Relaxed structures from a DFT study of an O vacancy holding one H in amorphous In-Ga-Zn oxide (In:Ga:Zn = 4:1:1)

They can include metastable forms and reference structures, such as a clean host or a free molecule. Learned potentials proposed many of the starting structures, and made any amorphous part.

A periodic cell (Ga12HIn48O101Zn12, charge -1), relaxed in HSE06:
174
Lattice="13.1745 0 0 0 13.1745 0 0 0 13.1745" pbc="T T T"
O 6.937 9.378 0.026
In 10.319 3.89 0.195
In 7.811 0.232 0.251
Zn 3.634 8.683 0.338
In 5.635 11.013 0.276
Ga 2.881 0.171 0.493
Ga 10.947 7.254 0.498
O 1.181 12.709 0.543
O 7.816 6.575 0.566
O 1.235 3.452 0.713
O 12.746 7.302 0.726
Ga 10.739 10.76 0.825
O 4.924 6.982 1
Ga 6.562 7.872 0.981
O 11.282 12.538 1.05
O 6.28 1.771 1.123
In 0.512 5.486 1.175
O 12.621 10.359 1.196
Zn 12.825 2.559 1.348
O 2.104 9.726 1.27
O 3.45 1.675 1.42
O 4.098 12.228 1.357
O 3.645 4.644 1.504
O 8.982 1.379 1.621
O 6.944 12.143 1.703
O 11.953 4.408 1.753
O 4.773 9.682 1.821
Ga 2.63 3.179 2.007
O 9.261 4.223 1.974
Zn 5.443 0.29 2.194
In 7.658 2.905 2.221
O 10.165 7.298 2.156
In 0.457 8.67 2.169
O 9.733 10.274 2.346
In 0.007 12.306 2.275
O 1.552 6.756 2.374
Ga 3.246 10.827 2.371
In 10.557 0.467 2.624
In 8.422 6.263 2.586
In 4.987 5.538 2.739
O 12.528 1.403 2.799
O 7.014 7.92 2.779
Zn 8.224 11.414 2.97
O 6.885 4.891 3.104
O 1.933 12.048 3.153
Ga 10.324 8.781 3.272
O 1.515 3.281 3.471
In 10.801 4.195 3.514
O 12.115 8.751 3.613
In 5.58 9.18 3.708
O 4.334 7.307 3.754
O 4.45 3.57 3.876
Ga 2.407 7.121 3.903
O 11.885 12.328 3.854
H 10.065 2.373 4.015
O 5.125 0.468 4.088
O 1.663 8.762 4.126
O 9.201 12.813 4.064
O 4.038 10.779 4.162
O 7.28 2.485 4.25
O 9.397 5.492 4.431
O 6.995 10.718 4.387
In 0.114 1.99 4.72
Ga 5.455 2.239 4.654
O 9.315 8.424 4.744
In 2.962 12.884 4.75
O 12.23 3.878 4.943
In 2.735 3.784 5.082
O 2.735 5.851 5.148
In 8.891 1.37 5.295
Zn 2.522 9.998 5.28
O 2.587 1.612 5.426
In 7.729 4.607 5.351
Zn 12.609 8.612 5.437
In 10.739 11.933 5.452
In 5.975 12.159 5.519
In 4.683 6.706 5.749
O 6.061 8.415 5.737
In 7.977 9.503 5.901
O 5.913 5.162 6.127
Zn 9.76 6.999 6.108
O 1.709 11.626 6.158
Zn 12.213 5.183 6.324
O 11.73 10.299 6.32
O 7.397 0.304 6.418
O 11.712 7.118 6.415
O 10.433 0.567 6.512
O 5.353 2.351 6.486
O 4.302 12.849 6.497
O 8.478 3.038 6.588
O 9.188 11.098 6.648
O 0.935 8.686 6.885
O 3.675 9.827 6.914
O 2.774 3.741 7.134
O 8.488 5.78 7.113
Ga 0.42 0.797 7.221
O 6.603 10.776 7.318
In 3.551 1.832 7.4
O 3.676 7.232 7.42
O 9.079 8.514 7.486
In 0.261 10.642 7.478
O 0.577 5.525 7.552
In 6.953 2.058 7.724
In 5.452 9.049 7.725
In 3.164 11.757 7.782
O 11.285 4.763 8.045
Zn 6.29 5.426 8.023
Ga 2.553 8.649 8.004
In 7.996 12.22 8.031
O 2.039 0.534 8.21
O 12.651 2.053 8.216
In 12.917 7.37 8.236
In 10.352 10.072 8.155
O 12.71 12.511 8.17
In 9.333 4.257 8.283
In 2.63 5.499 8.263
In 10.883 0.892 8.51
O 6.458 7.361 8.584
O 1.955 10.319 8.841
In 13.043 3.964 8.876
O 12.202 9.402 8.854
O 6.947 3.74 9.02
O 9.435 2.315 9.128
O 7.048 0.536 9.183
O 4.556 5.38 9.201
O 1.761 7.394 9.194
In 8.508 7.498 9.173
O 9.789 12.073 9.168
O 4.165 1.888 9.456
O 4.378 9.008 9.537
O 4.048 12.206 9.673
O 1.657 4.449 9.846
O 9.233 5.691 9.98
O 9.721 9.179 10.13
Zn 13.013 12.264 10.126
In 2.477 0.666 10.35
In 5.114 3.7 10.309
O 12.389 7.035 10.357
In 5.211 7.217 10.363
O 11.654 0.599 10.512
In 5.479 0.293 10.614
In 3.174 10.478 10.577
Zn 11.107 5.588 10.726
In 8.165 2.3 10.766
O 12.082 3.844 10.777
In 11.829 9.069 10.947
O 1.554 11.996 11.004
O 7.521 7.707 11.054
O 0.958 1.863 11.231
In 1.384 7.23 11.217
In 10.225 12.375 11.297
Ga 12.277 2.099 11.375
O 6.162 2.182 11.397
O 11.994 11.152 11.422
O 5.847 5.496 11.554
O 0.765 9.148 11.612
O 8.964 0.734 11.81
In 1.72 3.71 11.763
O 3.545 7.405 11.798
In 7.976 5.734 11.859
O 3.807 3.669 12.03
In 8.63 9.284 12.002
O 3.712 0.676 12.077
O 6.417 12.413 12.125
O 8.602 3.765 12.177
O 3.968 10.263 12.389
O 1.617 5.678 12.537
O 10.435 5.856 12.595
In 0.754 10.882 12.744
O 9.319 11.179 12.739
In 4.02 5.628 12.831
O 10.59 8.862 12.812
Zn 4.813 2.215 13.021
O 11.587 2.3 13.049

A periodic cell (Ga12In48O102Zn12), relaxed in r2SCAN:
174
Lattice="13.1745 0 0 0 13.1745 0 0 0 13.1745" pbc="T T T"
O 7.033 9.472 0.108
In 7.757 0.359 0.174
In 10.265 3.809 0.239
In 5.659 11.074 0.322
Zn 3.636 8.714 0.353
Ga 2.859 0.204 0.55
Ga 10.97 7.213 0.471
O 7.79 6.569 0.592
O 1.164 12.733 0.567
O 12.78 7.29 0.68
O 1.446 3.508 0.762
Ga 10.713 10.724 0.839
O 4.887 7.156 0.86
Ga 6.596 7.928 0.914
O 6.244 1.819 1.122
Zn 13.008 2.592 1.129
In 0.553 5.465 1.172
O 12.608 10.368 1.21
O 2.12 9.729 1.29
O 11.215 12.47 1.266
O 8.973 1.66 1.353
O 4.082 12.238 1.379
O 3.518 1.672 1.465
O 3.842 4.711 1.586
O 11.981 4.364 1.694
O 6.957 12.277 1.705
O 4.788 9.746 1.87
O 9.233 4.325 1.999
Zn 5.362 0.382 2.202
In 7.577 3.029 2.185
Ga 2.878 3.206 2.217
O 10.215 7.261 2.15
In 0.443 8.675 2.154
O 9.678 10.214 2.332
In 13.118 12.381 2.33
In 10.481 0.783 2.444
O 12.61 1.335 2.42
O 1.531 6.756 2.416
Ga 3.256 10.859 2.407
In 5.132 5.943 2.623
In 8.441 6.286 2.628
O 6.788 7.727 2.78
Zn 8.245 11.469 2.923
O 6.831 4.912 3.176
O 1.885 12.008 3.159
Ga 10.321 8.756 3.263
O 1.469 3.092 3.455
In 10.855 4.276 3.499
O 12.101 8.835 3.611
In 5.549 9.225 3.748
O 4.211 7.429 3.814
O 4.106 3.307 3.928
O 9.367 12.795 3.919
O 10.466 2.25 4.002
Ga 2.32 7.115 3.984
O 4.94 0.474 4.088
O 7.215 2.454 4.194
O 1.556 8.759 4.207
O 6.986 10.747 4.32
O 4.027 10.817 4.25
O 12.365 12.874 4.326
In 12.856 1.923 4.404
O 9.432 5.509 4.475
Ga 5.393 2.224 4.64
O 9.221 8.324 4.651
In 2.647 12.893 4.84
O 12.437 3.984 4.868
In 2.384 3.789 5.132
In 8.912 1.362 5.192
O 2.692 5.823 5.197
In 7.722 4.605 5.326
Zn 2.537 9.937 5.331
Zn 12.715 8.609 5.402
In 10.831 11.984 5.372
In 5.804 12.158 5.439
O 1.321 1.238 5.685
In 4.683 6.668 5.741
O 6.086 8.387 5.721
In 7.979 9.516 5.823
O 5.897 5.114 6.132
Zn 9.768 6.991 6.083
O 1.71 11.561 6.245
O 7.317 0.313 6.261
Zn 12.243 5.217 6.278
O 11.768 10.305 6.263
O 11.736 7.139 6.373
O 5.328 2.397 6.48
O 8.516 3.037 6.525
O 9.218 11.08 6.516
O 4.103 13.037 6.473
O 10.288 0.485 6.559
O 0.991 8.646 6.912
O 3.716 9.825 6.92
O 2.643 3.561 7.129
O 8.462 5.788 7.124
O 6.548 10.85 7.222
Ga 0.63 0.713 7.359
O 3.706 7.205 7.426
O 9.077 8.516 7.432
O 0.646 5.502 7.498
In 0.271 10.583 7.509
In 3.667 1.831 7.571
In 7 2.066 7.644
In 5.51 9.054 7.708
In 3.235 11.722 7.832
In 8.062 12.27 7.849
O 12.679 2.051 7.901
O 11.341 4.789 7.99
Zn 6.367 5.43 8.007
Ga 2.616 8.625 8.069
In 10.363 10.071 8.083
In 9.382 4.269 8.248
In 12.942 7.333 8.228
O 12.79 12.507 8.17
In 2.673 5.458 8.257
O 2.16 0.522 8.369
In 10.938 0.881 8.452
O 6.486 7.366 8.589
In 13.1 3.911 8.778
O 12.203 9.372 8.834
O 1.974 10.301 8.871
O 7.03 3.718 9.014
O 7.118 0.544 9.097
O 9.556 2.346 9.099
O 9.822 12.041 9.081
O 4.613 5.32 9.152
O 1.782 7.341 9.199
In 8.545 7.51 9.162
O 4.346 8.984 9.489
O 4.265 1.88 9.558
O 4.116 12.162 9.709
O 1.725 4.32 9.787
O 9.285 5.7 9.964
O 9.74 9.188 10.098
Zn 13.064 12.247 10.143
In 5.217 7.202 10.345
O 11.707 0.589 10.433
In 5.226 3.711 10.357
O 12.414 7.022 10.373
In 2.533 0.636 10.474
In 5.57 0.278 10.576
In 3.173 10.435 10.622
In 8.227 2.32 10.691
O 12.132 3.823 10.678
Zn 11.147 5.554 10.731
In 11.845 9.069 10.942
O 1.587 11.976 11.043
O 7.537 7.728 11.072
In 1.389 7.244 11.228
In 10.216 12.345 11.201
O 0.965 1.834 11.274
Ga 12.277 2.094 11.323
O 6.248 2.14 11.428
O 12.01 11.161 11.409
O 5.882 5.499 11.558
O 0.812 9.185 11.599
O 9.002 0.728 11.734
O 3.544 7.393 11.728
In 1.758 3.692 11.758
In 8.042 5.754 11.862
O 3.85 3.662 12.03
In 8.655 9.319 11.975
O 3.764 0.659 12.15
O 6.475 12.382 12.088
O 8.592 3.762 12.157
O 4.046 10.24 12.404
O 1.655 5.671 12.52
O 10.421 5.813 12.585
O 9.368 11.19 12.72
In 4.006 5.628 12.823
O 10.607 8.838 12.805
In 0.772 10.892 12.791
Zn 4.811 2.226 13.02
O 11.6 2.279 12.993

A periodic cell (Ga12HIn48O101Zn12, charge +1), relaxed in r2SCAN:
174
Lattice="13.1745 0 0 0 13.1745 0 0 0 13.1745" pbc="T T T"
O 7.024 9.452 0.1
In 7.771 0.276 0.161
In 10.218 3.729 0.215
Zn 3.607 8.668 0.326
In 5.638 11.042 0.32
O 1.17 12.711 0.44
Ga 2.864 0.194 0.494
Ga 10.913 7.178 0.477
O 7.761 6.514 0.578
O 12.714 7.21 0.731
O 1.365 3.446 0.839
O 4.878 7.151 0.841
Ga 6.598 7.895 0.893
Ga 10.693 10.733 0.864
O 6.198 1.738 1.066
O 12.589 10.368 1.141
Zn 12.942 2.512 1.31
In 0.47 5.395 1.266
O 2.079 9.695 1.263
O 8.941 1.618 1.35
O 4.04 12.216 1.373
O 11.194 12.48 1.429
O 3.445 1.657 1.462
O 3.844 4.717 1.584
O 6.982 12.241 1.73
O 11.927 4.216 1.891
O 9.11 4.272 1.905
O 4.769 9.738 1.862
In 7.464 3 2.117
O 10.13 7.296 2.126
In 0.408 8.631 2.121
In 0.008 12.305 2.119
Zn 5.374 0.309 2.188
Ga 2.868 3.227 2.196
O 1.518 6.734 2.409
O 9.671 10.23 2.358
Ga 3.205 10.811 2.374
In 10.475 0.897 2.503
In 5.136 5.964 2.622
In 8.439 6.227 2.612
O 12.678 1.167 2.688
O 6.78 7.697 2.765
Zn 8.299 11.49 2.963
O 6.803 4.884 3.224
O 1.789 11.975 3.157
Ga 10.288 8.747 3.272
O 1.496 3.369 3.543
In 10.556 3.802 3.513
O 12.075 8.834 3.568
In 5.572 9.234 3.721
O 4.171 3.241 3.815
O 4.206 7.466 3.795
Ga 2.32 7.121 3.96
O 9.577 12.849 4.032
O 4.902 0.353 4.07
O 7.158 2.27 4.063
O 1.514 8.748 4.197
O 3.941 10.796 4.215
O 7.016 10.756 4.32
O 9.457 5.389 4.422
In 0.238 1.938 4.475
Ga 5.38 2.1 4.587
O 9.192 8.29 4.657
In 2.847 12.793 4.78
In 8.788 1.375 5.192
O 12.191 3.602 5.216
In 2.72 3.824 5.19
O 2.725 5.871 5.207
In 7.681 4.716 5.351
Zn 12.736 8.659 5.354
Zn 2.485 9.911 5.355
O 12.628 0.286 5.524
In 5.848 12.086 5.514
In 10.927 12.157 5.625
O 1.936 1.361 5.667
O 6.086 8.439 5.716
In 4.678 6.771 5.753
In 8.014 9.538 5.849
H 11.757 3.19 5.994
O 5.83 5.153 6.137
Zn 9.77 7.013 6.089
O 7.234 0.343 6.24
O 11.833 10.357 6.193
O 1.687 11.601 6.237
Zn 12.228 5.332 6.274
O 5.168 2.39 6.393
O 11.734 7.187 6.352
O 8.359 3.053 6.475
O 9.277 11.09 6.531
O 4.204 12.929 6.524
O 9.959 0.515 6.779
O 1.007 8.653 6.897
O 3.725 9.814 6.91
Ga 0.527 0.49 7.115
O 8.491 5.821 7.089
O 2.646 3.644 7.204
O 6.645 10.843 7.237
In 3.476 1.753 7.466
O 0.57 5.516 7.524
O 3.698 7.196 7.463
O 9.088 8.521 7.451
In 0.268 10.559 7.536
In 6.813 2.089 7.609
O 11.289 4.456 7.746
In 5.543 9.098 7.734
O 12.782 1.981 7.84
In 3.2 11.705 7.832
In 8.173 12.397 7.82
Zn 6.235 5.427 8.026
Ga 2.632 8.618 8.072
In 10.334 10.08 8.144
In 9.309 4.254 8.232
In 12.956 7.374 8.239
O 12.673 12.421 8.206
O 2.033 0.408 8.301
In 2.622 5.482 8.301
In 11.004 0.999 8.492
O 6.468 7.351 8.576
In 13.073 3.856 8.758
O 12.175 9.345 8.829
O 1.979 10.262 8.878
O 6.952 3.737 8.961
O 7.111 0.604 9.084
O 9.551 2.38 9.126
O 9.802 11.984 9.133
O 4.55 5.336 9.201
O 1.762 7.357 9.208
In 8.523 7.485 9.157
O 4.185 1.852 9.463
O 4.384 8.989 9.506
O 4.108 12.151 9.696
O 1.61 4.425 9.864
O 9.293 5.676 9.935
O 9.723 9.152 10.123
Zn 13.036 12.22 10.123
In 5.144 3.677 10.327
O 12.373 6.965 10.349
In 2.492 0.622 10.402
In 5.21 7.19 10.362
In 5.542 0.26 10.548
O 11.698 0.582 10.466
In 8.174 2.257 10.65
O 12.051 3.751 10.648
In 3.215 10.433 10.605
Zn 11.125 5.504 10.766
In 11.81 9.017 10.953
O 1.579 11.936 10.991
O 7.519 7.687 11.073
In 1.345 7.138 11.227
In 10.21 12.32 11.192
O 0.962 1.824 11.277
O 6.188 2.13 11.378
Ga 12.28 2.065 11.375
O 12.002 11.128 11.412
O 5.85 5.461 11.559
O 0.728 9.068 11.619
O 8.993 0.705 11.729
O 3.5 7.358 11.722
In 1.711 3.678 11.805
In 8.002 5.699 11.845
O 3.801 3.636 12.032
In 8.643 9.298 11.98
O 3.74 0.646 12.093
O 8.57 3.711 12.107
O 6.438 12.359 12.086
O 4.003 10.224 12.419
O 1.609 5.631 12.605
O 10.419 5.738 12.615
In 0.778 10.826 12.69
In 3.987 5.607 12.821
O 10.577 8.801 12.804
O 9.371 11.199 12.755
Zn 4.779 2.192 12.983
O 11.633 2.232 13.074

A periodic cell (Ga12HIn48O101Zn12, charge +1), relaxed in HSE06:
174
Lattice="13.1745 0 0 0 13.1745 0 0 0 13.1745" pbc="T T T"
O 7.043 9.441 0.098
In 7.763 0.267 0.172
In 10.226 3.755 0.188
Zn 3.61 8.676 0.346
In 5.649 11.025 0.314
O 1.19 12.693 0.436
Ga 2.88 0.186 0.482
Ga 10.917 7.181 0.482
O 7.718 6.468 0.57
O 1.367 3.477 0.84
O 4.883 7.151 0.839
O 12.706 7.217 0.77
Ga 6.606 7.888 0.889
Ga 10.708 10.789 0.913
O 6.201 1.728 1.068
O 12.595 10.398 1.143
Zn 12.934 2.546 1.315
In 0.477 5.414 1.255
O 2.088 9.687 1.294
O 8.926 1.55 1.388
O 3.436 1.667 1.427
O 4.047 12.208 1.363
O 11.217 12.507 1.506
O 3.858 4.722 1.585
O 6.987 12.216 1.724
O 9.105 4.229 1.87
O 11.933 4.251 1.884
O 4.792 9.744 1.865
In 7.481 2.951 2.136
O 10.067 7.319 2.097
In 0.409 8.64 2.126
In 0.04 12.34 2.12
Zn 5.391 0.279 2.193
Ga 2.87 3.228 2.183
O 1.533 6.744 2.39
O 9.683 10.245 2.378
Ga 3.212 10.811 2.378
In 10.482 0.923 2.561
In 5.16 5.963 2.611
In 8.431 6.176 2.571
O 12.713 1.19 2.691
O 6.786 7.682 2.758
Zn 8.295 11.493 2.986
O 6.804 4.857 3.211
O 1.803 11.995 3.159
Ga 10.274 8.737 3.27
In 10.568 3.8 3.482
O 1.524 3.347 3.552
O 12.064 8.79 3.55
In 5.579 9.224 3.719
O 4.184 3.213 3.812
O 4.226 7.449 3.792
Ga 2.333 7.122 3.939
O 4.906 0.328 4.077
O 7.157 2.216 4.061
O 9.581 12.86 4.074
O 1.502 8.723 4.22
O 3.927 10.764 4.207
O 7.003 10.754 4.342
O 9.444 5.36 4.365
In 0.247 1.941 4.486
Ga 5.381 2.074 4.594
O 9.211 8.328 4.692
In 2.849 12.774 4.793
In 8.771 1.357 5.221
O 12.196 3.613 5.181
In 2.752 3.839 5.164
O 2.736 5.873 5.184
In 7.698 4.732 5.349
Zn 12.72 8.668 5.349
Zn 2.485 9.897 5.366
O 12.612 0.304 5.535
In 5.852 12.084 5.538
O 1.924 1.328 5.678
O 6.077 8.448 5.724
In 10.93 12.167 5.661
In 4.671 6.782 5.758
In 8.011 9.554 5.868
H 11.737 3.237 5.959
O 5.851 5.186 6.12
Zn 9.775 7.062 6.123
O 11.851 10.376 6.177
O 1.689 11.589 6.246
O 7.235 0.326 6.268
Zn 12.23 5.337 6.279
O 5.17 2.356 6.401
O 11.738 7.191 6.376
O 8.337 3.049 6.458
O 4.199 12.901 6.52
O 9.285 11.09 6.564
O 9.955 0.516 6.811
O 1.009 8.66 6.926
O 3.726 9.808 6.932
Ga 0.532 0.481 7.112
O 8.523 5.813 7.056
O 2.665 3.652 7.164
O 6.651 10.832 7.252
In 3.464 1.76 7.464
O 0.549 5.522 7.55
O 3.677 7.181 7.459
O 9.061 8.534 7.485
In 0.264 10.555 7.538
In 6.814 2.093 7.616
O 11.284 4.359 7.678
In 5.543 9.098 7.741
In 3.19 11.702 7.836
In 8.17 12.393 7.844
O 12.81 1.965 7.872
Zn 6.215 5.426 8.021
Ga 2.638 8.617 8.092
In 9.316 4.269 8.22
In 12.967 7.394 8.245
In 10.315 10.083 8.177
O 12.684 12.413 8.196
O 2.044 0.406 8.302
In 2.603 5.468 8.297
In 11.004 1.07 8.483
O 6.462 7.352 8.599
In 13.066 3.852 8.745
O 12.16 9.358 8.825
O 6.917 3.743 8.944
O 1.988 10.264 8.895
O 7.095 0.605 9.082
O 9.507 2.394 9.111
O 4.525 5.328 9.196
O 1.766 7.347 9.221
In 8.514 7.507 9.191
O 9.763 11.956 9.162
O 4.167 1.857 9.458
O 4.375 8.979 9.503
O 4.125 12.151 9.685
O 1.619 4.36 9.83
O 9.299 5.689 9.902
O 9.721 9.162 10.134
Zn 13.03 12.24 10.108
In 5.13 3.673 10.314
O 12.372 6.984 10.331
In 5.155 7.165 10.334
In 2.487 0.637 10.397
O 11.674 0.607 10.449
In 5.541 0.263 10.55
O 12.026 3.751 10.603
In 3.24 10.46 10.603
In 8.171 2.251 10.659
Zn 11.124 5.524 10.762
In 11.802 9.025 10.948
O 1.582 11.95 10.983
O 7.565 7.681 11.099
In 1.344 7.167 11.233
In 10.205 12.328 11.187
O 0.962 1.839 11.284
O 6.182 2.14 11.357
Ga 12.283 2.084 11.359
O 12.003 11.146 11.394
O 5.837 5.475 11.53
O 0.695 9.07 11.648
O 8.967 0.689 11.729
O 3.489 7.333 11.726
In 1.722 3.688 11.793
In 7.978 5.696 11.83
O 3.804 3.655 12.028
In 8.676 9.293 12.004
O 3.737 0.646 12.075
O 8.595 3.73 12.066
O 6.42 12.371 12.1
O 4.027 10.204 12.405
O 1.566 5.631 12.569
O 10.44 5.741 12.614
In 0.735 10.851 12.664
In 3.999 5.608 12.826
O 10.592 8.771 12.772
O 9.422 11.195 12.764
Zn 4.779 2.19 12.98
O 11.64 2.278 13.054

A periodic cell (Ga12HIn48O101Zn12, charge +1), relaxed in r2SCAN:
174
Lattice="13.1745 0 0 0 13.1745 0 0 0 13.1745" pbc="T T T"
In 7.617 0.305 0.137
O 11.568 2.175 0.115
In 10.391 3.985 0.209
O 7.063 9.527 0.217
In 5.545 11.051 0.25
Zn 3.595 8.659 0.361
Ga 2.823 0.224 0.482
Ga 10.972 7.271 0.503
O 1.142 12.726 0.454
O 7.816 6.605 0.574
O 1.406 3.474 0.831
O 4.896 7.16 0.84
O 12.768 7.281 0.75
Ga 10.743 10.669 0.76
Ga 6.596 7.934 0.924
O 6.156 1.801 1.077
In 0.546 5.465 1.248
O 12.631 10.344 1.2
O 11.3 12.441 1.167
O 2.087 9.72 1.278
O 3.986 12.225 1.345
O 3.442 1.646 1.494
Zn 13.041 2.616 1.484
O 8.693 1.375 1.615
O 3.868 4.713 1.552
O 6.807 12.202 1.642
O 11.972 4.333 1.811
In 10.619 1.013 1.857
O 9.189 4.247 1.922
O 4.745 9.739 1.864
In 7.484 3.035 2.141
O 10.177 7.318 2.148
In 0.009 12.308 2.15
Zn 5.254 0.379 2.162
Ga 2.913 3.241 2.216
In 0.448 8.656 2.19
O 9.709 10.241 2.309
O 1.595 6.77 2.407
Ga 3.206 10.838 2.39
Zn 8.001 11.02 2.494
In 5.123 5.962 2.615
In 8.457 6.26 2.604
O 12.626 1.193 2.757
O 6.804 7.749 2.781
O 6.819 4.928 3.141
O 1.784 11.986 3.193
Ga 10.328 8.777 3.291
O 1.508 3.372 3.497
In 10.65 3.94 3.584
O 12.102 8.867 3.628
In 5.526 9.229 3.743
O 4.2 3.298 3.829
O 4.223 7.45 3.811
Ga 2.336 7.114 3.999
O 10.306 0.065 4.078
O 4.934 0.432 4.064
H 11.096 0.626 4.181
O 7.214 2.49 4.176
O 1.552 8.752 4.208
O 7.033 10.74 4.224
O 3.965 10.847 4.213
O 9.41 5.479 4.428
In 0.147 2.109 4.598
Ga 5.424 2.171 4.609
O 9.231 8.339 4.668
In 2.811 12.868 4.806
O 12.176 3.793 5.047
In 8.947 1.524 5.195
In 2.689 3.805 5.194
O 2.745 5.857 5.227
In 7.697 4.678 5.335
Zn 2.488 9.961 5.333
Zn 12.718 8.591 5.416
In 5.893 12.149 5.424
O 1.983 1.486 5.645
O 12.69 0.384 5.659
O 6.097 8.441 5.713
In 4.707 6.748 5.765
In 8.025 9.577 5.814
In 11.066 12.17 5.849
O 7.355 0.372 6.113
O 5.864 5.133 6.133
Zn 9.776 7.013 6.084
O 1.697 11.602 6.244
O 11.862 10.321 6.269
O 5.234 2.38 6.424
Zn 12.192 5.153 6.373
O 11.734 7.099 6.381
O 9.323 11.111 6.507
O 4.228 12.944 6.501
O 8.455 3.099 6.567
O 9.976 0.537 6.874
O 0.987 8.624 6.906
O 3.721 9.805 6.891
O 8.497 5.84 7.112
O 6.654 10.877 7.147
O 2.746 3.663 7.217
Ga 0.498 0.581 7.258
In 3.524 1.762 7.466
O 3.721 7.197 7.465
O 9.056 8.559 7.455
In 6.889 2.1 7.608
O 0.595 5.445 7.551
In 0.294 10.549 7.585
In 5.552 9.122 7.709
In 3.229 11.705 7.804
In 8.202 12.415 7.759
O 12.765 2.032 8.049
Zn 6.26 5.428 8.024
Ga 2.616 8.599 8.024
O 11.31 4.81 8.191
In 12.927 7.301 8.235
In 10.329 10.06 8.182
O 2.051 0.437 8.304
In 9.307 4.303 8.284
In 2.639 5.477 8.302
O 12.66 12.43 8.261
In 10.979 1.029 8.605
O 6.463 7.361 8.557
O 12.18 9.328 8.847
In 13.066 3.901 8.936
O 1.999 10.254 8.857
O 7.128 0.58 9.027
O 6.975 3.744 8.983
O 9.593 2.454 9.237
O 4.572 5.349 9.207
O 1.77 7.35 9.19
In 8.496 7.505 9.153
O 9.781 11.968 9.164
O 4.208 1.847 9.477
O 4.435 9.032 9.502
O 4.082 12.163 9.688
O 1.644 4.444 9.92
O 9.207 5.71 10.006
O 9.733 9.106 10.153
Zn 12.996 12.21 10.196
In 5.166 3.685 10.319
In 2.483 0.611 10.415
O 12.41 6.973 10.374
In 5.227 7.22 10.351
In 5.552 0.286 10.474
O 11.665 0.581 10.582
In 3.197 10.42 10.58
Zn 11.105 5.542 10.672
In 8.227 2.338 10.759
O 12.098 3.767 10.946
In 11.841 9.018 10.953
O 1.565 11.929 11.005
O 7.448 7.756 11.08
In 1.378 7.153 11.212
In 10.153 12.313 11.228
O 0.953 1.8 11.356
O 6.227 2.128 11.383
Ga 12.277 2.018 11.549
O 11.964 11.11 11.465
O 5.871 5.462 11.563
O 0.77 9.093 11.601
O 3.53 7.375 11.709
O 9.002 0.748 11.839
In 1.71 3.677 11.839
In 7.989 5.743 11.866
O 3.812 3.645 12.012
In 8.615 9.307 11.986
O 6.396 12.344 12.005
O 3.727 0.674 12.102
O 8.648 3.771 12.22
O 3.934 10.206 12.412
O 1.661 5.662 12.606
O 10.45 5.911 12.562
In 0.821 10.806 12.743
In 4.01 5.617 12.799
O 10.601 8.896 12.846
O 9.304 11.193 12.76
Zn 4.766 2.221 12.968
